Relaxed structures: P63/mmc Ti2AlC(0001) on Pnnm RuAs2(010)

2 cells of Ti2AlC(0001) on 1 of RuAs2(010), with [11-20] along [001]; the film is strained by +2.7% and −2.0% in the plane and −0.1% along its normal. The learned potential PET-MAD placed the film on the substrate, for up to three pairs of terminations. DFT then relaxed up to 6 Å on each side of the interface, with the rest of the substrate held and the rest of the film rigid, and the same atoms of each slab alone.

The interface (4 Al, 16 As, 4 C, 8 Ru and 8 Ti atoms), relaxed in r2SCAN+rVV10:
40
Lattice="2.9917 0 0 0 5.4274 0 0 0 50.4" pbc="T T F"
As 0.002 4.524 7.044
Ru 1.497 2.789 7.988
As 0.007 0.959 8.701
As 1.502 3.649 10.169
Ru 0.006 0.01 10.983
As 1.502 1.773 11.812
As 0 4.502 13.242
Ru 1.496 2.714 14.069
As 0 0.925 14.896
As 1.496 3.639 16.338
Ru 0 0 17.165
As 1.496 1.789 17.992
As 0 4.502 19.434
Ru 1.496 2.714 20.261
As 0 0.925 21.088
As 1.496 3.639 22.531
Ru 0 0 23.358
As 1.496 1.789 24.185
As 2.991 4.5 25.613
Ru 1.495 2.721 26.443
As 2.991 0.918 27.28
As 1.495 3.741 28.672
Ru 2.99 5.418 29.623
As 1.495 1.868 30.192
Ti 1.494 4.048 32.013
Ti 2.99 1.277 32.184
C 2.99 3.124 33.22
C 1.494 0.378 33.285
Ti 1.494 2.226 34.403
Ti 2.99 4.888 34.4
Al 2.99 1.263 36.659
Al 1.494 3.976 36.659
Ti 1.498 2.183 38.907
Ti 0.002 4.896 38.907
C 1.497 0.376 40.051
C 0.002 3.09 40.051
Ti 0.002 1.284 41.208
Ti 1.498 3.998 41.208
Al 1.504 2.211 43.441
Al 0.008 4.925 43.441

The slab of Pnnm RuAs2(010) alone (16 As and 8 Ru atoms), relaxed in r2SCAN+rVV10:
24
Lattice="2.9917 0 0 0 5.4274 0 0 0 38.4" pbc="T T F"
As 0.002 4.524 7.53
Ru 1.497 2.789 8.473
As 0.007 0.959 9.186
As 1.502 3.649 10.655
Ru 0.006 0.01 11.468
As 1.502 1.773 12.297
As 0 4.502 13.727
Ru 1.496 2.714 14.554
As 0 0.925 15.381
As 1.496 3.639 16.824
Ru 0 0 17.651
As 1.496 1.789 18.478
As 0 4.502 19.92
Ru 1.496 2.714 20.747
As 0 0.925 21.574
As 1.496 3.639 23.017
Ru 0 0 23.843
As 1.496 1.789 24.67
As 0.001 4.48 26.109
Ru 1.496 2.709 26.934
As 0.001 0.925 27.754
As 1.496 3.629 29.233
Ru 0.001 0.063 29.902
As 1.496 1.779 30.904

The strained slab of P63/mmc Ti2AlC(0001) alone (4 Al, 4 C and 8 Ti atoms), relaxed in r2SCAN+rVV10:
16
Lattice="2.9917 0 0 0 5.4274 0 0 0 25.6" pbc="T T F"
Ti 2.99 1.35 7.138
Ti 1.494 4.064 7.138
C 1.494 0.443 8.255
C 2.99 3.156 8.255
Ti 1.494 2.251 9.423
Ti 2.99 4.964 9.423
Al 2.989 1.31 11.684
Al 1.493 4.024 11.684
Ti 1.497 2.23 13.932
Ti 0.001 4.944 13.932
C 1.497 0.423 15.076
C 0.001 3.137 15.076
Ti 0.001 1.331 16.233
Ti 1.497 4.045 16.233
Al 1.504 2.258 18.466
Al 0.008 4.972 18.466
